Relaxed structures from a DFT study of one Au atom on free-standing monolayer GaSe with one Se vacancy in the upper face

They can include metastable forms and reference structures, such as a clean host or a free molecule. Learned potentials proposed many of the starting structures, and made any amorphous part.

A slab (AuGa32Se31, net moment 1 μB), relaxed in r2SCAN+rVV10:
64
Lattice="15.0029 0 0 -7.5014 12.9929 0 0 0 19" pbc="T T F"
Se 5.614 3.243 7.113
Se 9.363 3.231 7.128
Se 13.103 3.231 7.119
Se 1.864 3.261 7.078
Se -0.04 6.469 7.128
Se 3.723 6.493 7.112
Se 7.478 6.494 7.127
Se 11.215 6.475 7.142
Se -1.921 9.727 7.128
Se 1.829 9.72 7.135
Se 5.566 9.731 7.085
Se 9.349 9.733 7.117
Se -3.747 12.98 7.08
Se -0.017 12.973 7.113
Se 3.71 12.951 7.089
Se 0.02 0.01 7.169
Ga 13.084 1.048 8.243
Ga 7.448 10.802 8.243
Ga 1.937 1.121 8.296
Ga 5.61 1.07 8.262
Ga 9.36 1.058 8.27
Ga -0.011 4.296 8.276
Ga 3.73 4.325 8.261
Ga 7.486 4.323 8.277
Ga 11.237 4.307 8.294
Ga 1.838 7.55 8.28
Ga -1.91 7.561 8.286
Ga 5.594 7.579 8.268
Ga 9.347 7.58 8.293
Ga -3.789 10.837 8.275
Ga -0.046 10.812 8.28
Ga 3.71 10.804 8.283
Ga 12.979 0.945 10.666
Ga 5.634 1.079 10.694
Ga 9.337 1.057 10.705
Ga 2.005 1.166 10.735
Ga -0.009 4.272 10.711
Ga 3.751 4.343 10.693
Ga 7.496 4.329 10.706
Ga 11.247 4.287 10.729
Ga 1.822 7.535 10.71
Ga -1.917 7.558 10.714
Ga 5.582 7.557 10.703
Ga 9.335 7.599 10.728
Ga -0.068 10.807 10.71
Ga 3.67 10.781 10.727
Ga 7.299 10.765 10.666
Ga -3.812 10.852 10.71
Au 0.038 0.019 11.663
Se 3.814 0 11.905
Se 13.135 3.128 11.857
Se 5.621 3.247 11.851
Se 9.358 3.222 11.87
Se 1.907 3.312 11.909
Se -0.054 6.447 11.863
Se 3.72 6.49 11.87
Se 7.467 6.494 11.869
Se 11.213 6.476 11.875
Se -1.95 9.727 11.863
Se 1.791 9.699 11.867
Se 5.518 9.682 11.922
Se 9.272 9.813 11.856
Se 3.649 12.933 11.92
Se -0.022 12.972 11.871

A slab (AuGa32Se31, net moment 1 μB), relaxed in r2SCAN+rVV10:
64
Lattice="15.0029 0 0 -7.5014 12.9929 0 0 0 19" pbc="T T F"
Au -0.013 2.465 6.132
Se -0.002 0.013 7.841
Se 7.5 0.001 8.119
Se -1.857 3.246 8.069
Se 1.855 3.247 8.067
Se 5.631 3.248 8.102
Se 9.368 3.248 8.102
Se -0.002 6.503 8.072
Se 3.755 6.495 8.119
Se 7.5 6.488 8.11
Se 11.245 6.495 8.119
Se -5.62 9.734 8.083
Se -1.871 9.738 8.079
Se 1.868 9.738 8.079
Se 5.617 9.734 8.083
Se -3.75 12.985 8.078
Se 3.746 12.985 8.078
Ga 7.5 10.899 9.141
Ga 1.808 1.036 9.157
Ga 13.191 1.035 9.158
Ga -0.001 4.356 9.245
Ga -3.743 10.818 9.237
Ga 3.74 10.818 9.237
Ga 5.61 1.084 9.258
Ga 9.389 1.084 9.258
Ga 3.757 4.322 9.261
Ga 7.5 4.325 9.272
Ga 11.241 4.322 9.261
Ga -1.87 7.581 9.253
Ga 1.867 7.581 9.253
Ga 5.632 7.584 9.263
Ga 9.367 7.584 9.263
Ga -0.002 10.815 9.252
Ga 1.585 0.929 11.61
Ga 13.417 0.927 11.611
Ga 7.499 11.084 11.599
Ga 5.573 1.083 11.689
Ga 9.427 1.083 11.689
Ga -0.002 4.332 11.674
Ga 3.736 4.291 11.695
Ga 7.5 4.322 11.707
Ga 11.264 4.291 11.696
Ga -1.871 7.584 11.687
Ga 1.868 7.583 11.687
Ga 5.648 7.609 11.693
Ga 9.351 7.609 11.693
Ga -3.76 10.83 11.665
Ga -0.002 10.819 11.685
Ga 3.757 10.83 11.665
Se 3.605 0.01 12.775
Se 7.5 0 12.822
Se 11.395 0.009 12.775
Se 1.817 3.131 12.776
Se 13.183 3.13 12.775
Se -3.752 6.498 12.834
Se 3.748 6.498 12.834
Se -1.89 9.753 12.845
Se 1.886 9.753 12.845
Se 5.695 9.845 12.789
Se 9.305 9.845 12.789
Se 5.617 3.234 12.868
Se 9.383 3.234 12.868
Se -0.002 6.488 12.852
Se 7.5 6.5 12.862

A slab (AuGa32Se31, net moment 1 μB), relaxed in r2SCAN+rVV10:
64
Lattice="15.0029 0 0 -7.5014 12.9929 0 0 0 19" pbc="T T F"
Au 7.079 8.944 6.132
Se 0.005 0.026 7.859
Se 3.764 0.021 8.091
Se 7.505 0.03 8.129
Se 11.246 0.028 8.083
Se -1.867 3.28 8.086
Se 1.88 3.281 8.086
Se 5.636 3.276 8.11
Se 9.379 3.275 8.104
Se -3.748 6.524 8.116
Se 0.007 6.532 8.084
Se 3.758 6.523 8.115
Se 7.501 6.526 8.081
Se -5.619 9.777 8.063
Se -1.86 9.77 8.081
Se 1.865 9.769 8.079
Se 5.648 9.764 8.12
Ga 1.816 1.07 9.156
Ga 13.199 1.069 9.158
Ga 0.006 4.371 9.241
Ga 9.369 7.622 9.244
Ga -3.73 10.843 9.244
Ga 7.536 10.95 9.181
Ga 5.617 1.114 9.267
Ga 9.391 1.117 9.266
Ga 3.753 4.346 9.261
Ga 11.26 4.347 9.259
Ga 7.512 4.361 9.27
Ga -1.862 7.614 9.254
Ga 1.873 7.613 9.258
Ga 5.639 7.585 9.272
Ga 0 10.845 9.262
Ga 3.699 10.873 9.256
Ga 1.629 0.959 11.609
Ga 13.39 0.956 11.611
Ga 7.514 11.199 11.63
Ga 5.586 1.115 11.697
Ga 9.427 1.117 11.696
Ga 3.736 4.317 11.693
Ga 11.276 4.317 11.689
Ga 0.005 4.351 11.668
Ga 7.508 4.355 11.707
Ga -1.864 7.613 11.688
Ga 1.873 7.61 11.692
Ga 5.656 7.642 11.702
Ga 9.351 7.654 11.679
Ga 0.003 10.845 11.696
Ga -3.744 10.859 11.673
Ga 3.748 10.863 11.689
Se 3.626 0.04 12.791
Se 7.507 0.029 12.833
Se 11.388 0.046 12.795
Se -1.813 3.155 12.781
Se 1.823 3.155 12.784
Se -3.752 6.527 12.817
Se 0.003 6.508 12.848
Se 3.755 6.522 12.834
Se -5.695 9.885 12.783
Se 5.707 9.888 12.773
Se 5.619 3.271 12.868
Se 9.395 3.272 12.868
Se 7.511 6.538 12.861
Se -1.88 9.775 12.859
Se 1.884 9.772 12.864

A slab (AuGa32Se31, net moment 1 μB), relaxed in r2SCAN+rVV10:
64
Lattice="15.0029 0 0 -7.5014 12.9929 0 0 0 19" pbc="T T F"
Au -5.152 12.086 6.102
Se 14.975 0.016 7.868
Se 7.47 0.019 8.143
Se 11.204 0.013 8.108
Se 1.833 3.27 8.105
Se 5.593 3.269 8.129
Se 9.335 3.267 8.137
Se 13.088 3.272 8.113
Se -0.039 6.519 8.107
Se 3.715 6.508 8.148
Se 7.462 6.505 8.13
Se -1.905 9.757 8.099
Se 1.831 9.757 8.108
Se 5.583 9.76 8.107
Se 9.354 9.759 8.085
Se -3.809 12.991 8.138
Se 11.21 6.509 8.15
Ga 1.742 1.077 9.204
Ga 13.154 1.055 9.171
Ga 7.472 10.921 9.168
Ga 5.612 1.12 9.298
Ga 9.353 1.101 9.291
Ga 3.706 4.331 9.288
Ga 7.462 4.35 9.3
Ga 11.218 4.337 9.291
Ga -0.04 4.36 9.267
Ga -1.906 7.599 9.281
Ga 1.829 7.599 9.281
Ga 5.598 7.604 9.285
Ga 9.325 7.603 9.288
Ga -3.775 10.804 9.277
Ga -0.038 10.834 9.281
Ga 3.703 10.839 9.264
Ga 13.321 0.972 11.628
Ga 7.483 11.148 11.625
Ga 1.533 0.923 11.654
Ga 5.547 1.104 11.732
Ga 9.381 1.102 11.722
Ga -0.037 4.34 11.696
Ga 3.685 4.298 11.719
Ga 7.457 4.348 11.735
Ga 11.23 4.31 11.721
Ga -1.905 7.597 11.716
Ga 1.832 7.598 11.713
Ga 5.616 7.634 11.716
Ga 9.312 7.623 11.719
Ga -3.788 10.835 11.705
Ga -0.035 10.834 11.716
Ga 3.723 10.85 11.691
Se 3.578 0.022 12.796
Se 11.343 0.026 12.816
Se 1.774 3.137 12.812
Se 13.142 3.154 12.817
Se 5.673 9.878 12.797
Se 9.267 9.862 12.811
Se 7.469 0.011 12.864
Se 5.572 3.264 12.898
Se 9.344 3.26 12.89
Se -0.036 6.498 12.875
Se 3.714 6.51 12.85
Se 7.458 6.523 12.895
Se 11.216 6.511 12.86
Se -1.917 9.763 12.883
Se 1.855 9.767 12.873

A slab (AuGa32Se31, net moment 1 μB), relaxed in r2SCAN+rVV10:
64
Lattice="15.0029 0 0 -7.5014 12.9929 0 0 0 19" pbc="T T F"
Au 5.515 11.391 6.1
Se 7.495 12.989 7.87
Se 3.759 0.005 8.116
Se -1.873 3.258 8.11
Se 1.877 3.268 8.111
Se 5.631 3.259 8.139
Se 9.372 3.26 8.132
Se -0.001 6.511 8.11
Se 3.749 6.496 8.145
Se 7.503 6.497 8.13
Se 1.866 9.746 8.101
Se -5.621 9.754 8.106
Se -1.87 9.75 8.109
Se 5.619 9.778 8.137
Se 3.742 12.987 8.086
Se 7.501 0.013 8.151
Se -3.756 6.504 8.15
Ga 13.189 1.042 9.173
Ga 1.803 1.056 9.166
Ga 7.528 10.925 9.209
Ga 5.617 1.093 9.293
Ga 9.391 1.098 9.288
Ga 0 4.349 9.266
Ga 3.747 4.326 9.293
Ga 7.506 4.339 9.301
Ga 11.256 4.325 9.287
Ga -1.868 7.593 9.283
Ga 1.866 7.591 9.283
Ga 5.632 7.555 9.299
Ga 9.366 7.601 9.29
Ga -3.741 10.829 9.268
Ga -0.001 10.827 9.282
Ga 3.709 10.842 9.278
Ga 13.389 0.908 11.629
Ga 1.67 0.967 11.625
Ga 5.59 1.097 11.722
Ga 9.416 1.099 11.72
Ga -0.001 4.327 11.693
Ga 3.736 4.303 11.723
Ga 7.508 4.345 11.736
Ga 11.275 4.293 11.718
Ga -1.871 7.59 11.715
Ga 1.865 7.588 11.718
Ga 5.651 7.62 11.733
Ga 9.348 7.638 11.722
Ga -3.76 10.838 11.697
Ga -0.004 10.826 11.717
Ga 3.741 10.837 11.706
Ga 7.492 11.192 11.657
Se 3.633 0.018 12.82
Se 11.375 0.017 12.812
Se 1.823 3.144 12.82
Se 13.189 3.118 12.798
Se 5.696 9.864 12.799
Se 9.294 9.876 12.812
Se 7.501 0.006 12.862
Se 5.621 3.255 12.892
Se 9.39 3.254 12.896
Se -3.754 6.504 12.852
Se -0.004 6.485 12.875
Se 3.744 6.503 12.866
Se 7.509 6.519 12.9
Se -1.891 9.758 12.877
Se 1.877 9.753 12.884

A slab (AuGa32Se31, net moment 1 μB), relaxed in r2SCAN+rVV10:
64
Lattice="15.0029 0 0 -7.5014 12.9929 0 0 0 19" pbc="T T F"
Se 7.499 0.009 7.146
Se 5.615 3.234 7.13
Se 9.383 3.234 7.13
Se -1.86 3.27 7.09
Se 1.855 3.268 7.093
Se -3.742 6.486 7.113
Se -0.002 6.515 7.136
Se 3.738 6.485 7.114
Se 7.5 6.475 7.118
Se 5.607 9.712 7.077
Se 9.393 9.712 7.076
Se -1.883 9.759 7.133
Se 1.879 9.758 7.132
Se -3.757 12.988 7.121
Se 3.752 12.988 7.119
Se 7.498 12.934 7.175
Ga 1.866 1.101 8.247
Ga 13.129 1.105 8.248
Ga 5.609 1.073 8.298
Ga 9.39 1.073 8.297
Ga -0.003 4.343 8.286
Ga 3.734 4.323 8.273
Ga 7.499 4.313 8.279
Ga 11.265 4.324 8.271
Ga -1.885 7.591 8.282
Ga 1.882 7.591 8.283
Ga 5.619 7.565 8.263
Ga 9.38 7.566 8.262
Ga 7.501 10.712 8.293
Ga -3.78 10.82 8.279
Ga -0.001 10.832 8.289
Ga 3.776 10.822 8.278
Ga 5.587 1.074 10.733
Ga 9.413 1.075 10.732
Ga 1.833 1.246 10.671
Ga 13.167 1.254 10.672
Ga 3.746 4.345 10.707
Ga 7.499 4.301 10.709
Ga 11.252 4.347 10.706
Ga -0.003 4.39 10.73
Ga 5.615 7.542 10.696
Ga 9.385 7.54 10.695
Ga -1.89 7.613 10.713
Ga 1.888 7.613 10.713
Ga 7.506 10.635 10.73
Ga -3.802 10.831 10.714
Ga 0 10.841 10.717
Ga 3.801 10.834 10.713
Au 7.497 12.914 11.653
Se 3.642 0.019 11.864
Se 7.5 0.011 11.879
Se 11.358 0.02 11.863
Se 5.609 3.244 11.874
Se 9.389 3.245 11.872
Se -1.879 3.339 11.924
Se 1.872 3.333 11.922
Se -3.745 6.493 11.874
Se 3.742 6.492 11.874
Se 7.5 6.467 11.851
Se -0.001 6.558 11.871
Se 5.593 9.657 11.909
Se 9.411 9.652 11.912
Se -1.895 9.782 11.865
Se 1.895 9.782 11.865

A slab (AuGa32Se31, net moment 1 μB), relaxed in r2SCAN+rVV10:
64
Lattice="15.0029 0 0 -7.5014 12.9929 0 0 0 19" pbc="T T F"
Se 0.065 0.547 6.764
Au 6.675 11.331 6.923
Se 5.201 9.435 6.981
Se 7.478 0.016 7.441
Se 11.251 0.01 7.402
Se 5.608 3.252 7.443
Se 9.372 3.261 7.422
Se -1.913 3.376 7.409
Se -3.718 6.487 7.444
Se 0.008 6.532 7.409
Se -5.518 9.669 7.381
Se -1.892 9.753 7.434
Se 1.761 9.758 7.416
Se -3.751 12.966 7.439
Se 1.898 3.307 7.479
Se 3.754 6.471 7.521
Se 7.535 6.474 7.453
Ga 13.255 1.13 8.356
Ga 1.789 1.045 8.456
Ga 3.715 10.767 8.466
Ga 5.602 1.092 8.603
Ga 9.376 1.093 8.566
Ga 7.494 4.3 8.606
Ga 11.229 4.344 8.614
Ga -0.005 4.393 8.593
Ga 9.431 7.535 8.604
Ga -1.854 7.596 8.604
Ga 1.856 7.601 8.6
Ga 5.68 7.605 8.583
Ga -3.742 10.811 8.624
Ga -0.052 10.849 8.608
Ga 3.762 4.318 8.66
Ga 7.62 10.112 8.909
Ga 13.508 1.026 10.825
Ga 1.445 0.94 10.905
Ga 3.825 10.817 10.912
Ga 5.549 1.091 11.036
Ga 9.426 1.096 10.994
Ga 7.49 4.3 11.041
Ga 11.259 4.306 11.034
Ga 0 4.385 11.02
Ga -1.86 7.605 11.044
Ga 1.871 7.615 11.028
Ga 9.379 7.601 11.045
Ga 5.666 7.668 11.031
Ga -0.009 10.854 11.03
Ga 3.731 4.291 11.072
Ga -3.775 10.824 11.053
Ga 7.541 11.135 11.167
Se 11.476 0.029 11.951
Se 3.529 0.036 12.071
Se -1.824 3.165 12.091
Se 1.797 3.15 12.112
Se 1.925 9.811 12.129
Se 7.502 0.026 12.165
Se 5.613 3.233 12.234
Se 9.388 3.233 12.201
Se -3.729 6.491 12.188
Se 0.012 6.533 12.215
Se 3.761 6.524 12.153
Se 7.5 6.496 12.162
Se -5.634 9.763 12.236
Se -1.875 9.775 12.209
Se 5.659 9.834 12.204

A slab (AuGa32Se31, net moment 1 μB), relaxed in r2SCAN+rVV10:
64
Lattice="15.0029 0 0 -7.5014 12.9929 0 0 0 19" pbc="T T F"
Se -1.913 3.369 6.946
Se 1.91 3.369 6.945
Se -3.708 12.922 7.008
Se 3.704 12.922 7.008
Se 5.626 3.223 7.101
Se 9.373 3.223 7.101
Se -0.002 6.51 7.088
Se 3.773 6.51 7.099
Se 11.226 6.51 7.099
Se -1.878 9.733 7.128
Se 1.874 9.733 7.127
Se 5.618 9.716 7.067
Se 9.381 9.716 7.067
Se -0.002 12.959 7.076
Se 7.5 6.498 7.167
Se -0.001 0.191 7.34
Ga 2.087 1.258 8.119
Ga 12.913 1.257 8.118
Ga 5.622 1.033 8.224
Ga 9.377 1.033 8.224
Ga -0.001 4.323 8.174
Ga 3.758 4.357 8.223
Ga 11.241 4.357 8.223
Ga -1.89 7.565 8.249
Ga 1.886 7.565 8.249
Ga -3.825 10.77 8.24
Ga 3.821 10.77 8.239
Ga 7.5 4.311 8.258
Ga 5.619 7.639 8.267
Ga 9.38 7.639 8.267
Ga -0.002 10.804 8.261
Au 7.5 10.844 8.551
Ga 7.499 12.861 10.034
Ga 2.087 1.133 10.552
Ga 12.912 1.132 10.552
Ga -0.002 4.263 10.617
Ga 5.628 1.024 10.663
Ga 9.37 1.025 10.663
Ga 3.736 4.285 10.659
Ga 7.5 4.272 10.681
Ga 11.262 4.285 10.659
Ga -1.878 7.534 10.677
Ga 1.874 7.534 10.677
Ga 5.591 7.504 10.709
Ga 9.408 7.504 10.709
Ga -3.787 10.771 10.687
Ga -0.002 10.793 10.685
Ga 3.782 10.772 10.686
Ga 7.5 10.261 10.847
Se 1.855 3.184 11.821
Se 5.609 3.192 11.82
Se 9.39 3.192 11.821
Se 13.144 3.184 11.82
Se -0.002 6.421 11.806
Se 7.5 6.435 11.847
Se -1.88 9.702 11.835
Se 1.876 9.702 11.836
Se -0.002 12.956 11.85
Se 3.725 6.424 11.863
Se 11.274 6.424 11.864
Se -3.755 12.944 11.858
Se 3.75 12.944 11.858
Se -5.543 9.63 12.055
Se 5.54 9.63 12.054

A slab (AuGa32Se31, net moment 1 μB), relaxed in r2SCAN+rVV10:
64
Lattice="15.0029 0 0 -7.5014 12.9929 0 0 0 19" pbc="T T F"
Au 7.496 9.729 6.843
Se -5.119 9.476 6.858
Se 5.109 9.472 6.853
Se 0 0.078 7.192
Se 7.5 6.434 7.338
Se -0.003 6.493 7.349
Se 3.715 0.019 7.393
Se 7.5 -0.001 7.4
Se 11.286 0.019 7.392
Se -1.845 3.237 7.39
Se 1.841 3.238 7.389
Se 5.604 3.209 7.365
Se 9.395 3.208 7.365
Se -3.674 6.363 7.376
Se 3.669 6.361 7.376
Se -1.83 9.755 7.396
Se 1.822 9.754 7.395
Ga 5.543 7.559 8.371
Ga 9.454 7.559 8.374
Ga 1.806 1.091 8.54
Ga 13.195 1.088 8.541
Ga 7.5 4.268 8.507
Ga -1.857 7.565 8.524
Ga 1.852 7.565 8.523
Ga -3.771 10.809 8.458
Ga 3.765 10.807 8.454
Ga 5.613 1.067 8.555
Ga 9.388 1.066 8.554
Ga 3.726 4.246 8.564
Ga 11.272 4.247 8.564
Ga -0.002 4.358 8.57
Ga -0.003 10.846 8.578
Ga 7.511 11.229 8.777
Ga 5.637 7.632 10.819
Ga 9.362 7.633 10.822
Ga 7.5 4.271 10.935
Ga 1.874 7.611 10.949
Ga -3.844 10.842 10.909
Ga 3.84 10.842 10.904
Ga 1.415 1.069 10.982
Ga 5.547 1.076 10.99
Ga 9.454 1.076 10.99
Ga 13.585 1.068 10.983
Ga 3.729 4.28 10.984
Ga 11.271 4.281 10.984
Ga -0.002 4.406 11.013
Ga -1.878 7.611 10.95
Ga -0.002 10.861 10.988
Ga 7.503 11.198 11.282
Se 3.518 0.021 12.018
Se 11.482 0.019 12.017
Se 3.783 6.519 12.033
Se 7.499 6.509 11.953
Se 11.216 6.518 12.035
Se 7.5 0.021 12.137
Se 9.383 3.238 12.15
Se 5.655 9.744 12.104
Se 9.346 9.743 12.11
Se -1.932 9.797 12.074
Se 1.93 9.797 12.071
Se -1.828 3.247 12.156
Se 1.824 3.248 12.157
Se 5.617 3.238 12.15
Se -0.002 6.577 12.153

A slab (AuGa32Se31, net moment 1 μB), relaxed in r2SCAN+rVV10:
64
Lattice="15.0029 0 0 -7.5014 12.9929 0 0 0 19" pbc="T T F"
Au 7.489 8.843 6.172
Se 7.5 12.987 7.82
Se -1.875 3.249 8.045
Se 1.872 3.249 8.045
Se -0.001 6.5 8.043
Se 7.5 6.501 8.043
Se -1.864 9.739 8.041
Se 1.861 9.739 8.041
Se 5.635 9.736 8.037
Se 9.365 9.737 8.036
Se -3.743 12.985 8.047
Se 3.74 12.985 8.047
Se 5.628 3.243 8.065
Se 9.372 3.243 8.065
Se 3.751 6.492 8.075
Se 11.249 6.492 8.075
Se -0.002 12.991 8.088
Ga 1.809 1.037 9.116
Ga 13.191 1.037 9.116
Ga 7.501 10.914 9.138
Ga 5.612 1.083 9.226
Ga 9.387 1.083 9.226
Ga -0.001 4.339 9.2
Ga 3.747 4.315 9.219
Ga 7.5 4.325 9.228
Ga 11.253 4.315 9.219
Ga -1.869 7.583 9.215
Ga 1.866 7.583 9.216
Ga 5.63 7.578 9.218
Ga 9.369 7.579 9.217
Ga -3.722 10.823 9.207
Ga -0.002 10.813 9.223
Ga 3.718 10.823 9.207
Ga 1.621 0.926 11.569
Ga 13.379 0.926 11.569
Ga -0.001 4.319 11.627
Ga -1.87 7.58 11.649
Ga 1.867 7.58 11.65
Ga 9.349 7.619 11.65
Ga -3.747 10.83 11.639
Ga 3.744 10.83 11.639
Ga 7.5 11.167 11.588
Ga 5.579 1.084 11.656
Ga 9.42 1.084 11.656
Ga 3.73 4.286 11.651
Ga 7.5 4.322 11.665
Ga 11.269 4.286 11.65
Ga 5.651 7.619 11.65
Ga -0.002 10.813 11.657
Se 1.817 3.123 12.742
Se 13.183 3.123 12.741
Se 5.699 9.856 12.738
Se 9.301 9.856 12.738
Se 3.619 0.012 12.753
Se 11.381 0.012 12.753
Se 5.612 3.24 12.828
Se 9.388 3.24 12.828
Se -0.002 6.476 12.808
Se 3.752 6.493 12.786
Se 7.5 6.506 12.815
Se 11.248 6.493 12.785
Se -1.884 9.742 12.821
Se 1.881 9.742 12.822
Se -0.002 12.991 12.793

A slab (AuGa32Se31, net moment 1 μB), relaxed in r2SCAN+rVV10:
64
Lattice="15.0029 0 0 -7.5014 12.9929 0 0 0 19" pbc="T T F"
Se 7.483 0.005 7.134
Se 11.228 0.002 7.093
Se 1.851 3.246 7.126
Se 5.604 3.235 7.133
Se 9.367 3.244 7.123
Se -1.876 3.284 7.064
Se -3.746 6.498 7.105
Se 0.005 6.504 7.136
Se 3.742 6.478 7.129
Se 7.493 6.486 7.121
Se -5.597 9.723 7.062
Se 5.612 9.719 7.086
Se -1.871 9.751 7.135
Se 1.885 9.753 7.128
Se -3.767 12.978 7.13
Se 7.448 12.955 7.178
Ga 1.836 1.065 8.247
Ga 5.604 1.073 8.296
Ga 9.373 1.077 8.281
Ga 13.067 1.139 8.266
Ga -0.023 4.333 8.286
Ga 3.73 4.317 8.292
Ga 7.488 4.321 8.279
Ga 11.255 4.332 8.257
Ga -1.879 7.581 8.28
Ga 1.883 7.588 8.285
Ga 5.617 7.575 8.276
Ga 9.379 7.578 8.256
Ga 7.516 10.732 8.272
Ga -3.767 10.809 8.286
Ga 0.008 10.832 8.286
Ga 3.773 10.838 8.267
Ga 1.883 1.115 10.673
Ga 5.605 1.072 10.731
Ga 9.388 1.084 10.715
Ga 13.097 1.292 10.694
Ga 3.733 4.325 10.727
Ga 7.483 4.317 10.708
Ga -0.021 4.358 10.727
Ga 11.235 4.36 10.69
Ga 9.391 7.548 10.689
Ga -1.872 7.589 10.711
Ga 1.896 7.606 10.713
Ga 5.627 7.578 10.709
Ga 7.64 10.676 10.702
Ga -3.755 10.804 10.725
Ga 0.028 10.836 10.714
Ga 3.811 10.86 10.699
Au 7.425 12.94 11.639
Se 7.5 0.005 11.879
Se 11.299 0.032 11.866
Se 1.842 3.242 11.896
Se 5.608 3.24 11.882
Se 9.373 3.255 11.857
Se -1.92 3.379 11.938
Se -3.747 6.499 11.865
Se 0.017 6.53 11.868
Se 3.75 6.494 11.878
Se 7.503 6.485 11.853
Se -5.544 9.637 11.936
Se 5.66 9.743 11.873
Se -1.85 9.756 11.867
Se 1.925 9.778 11.86
Se -3.8 12.979 11.888
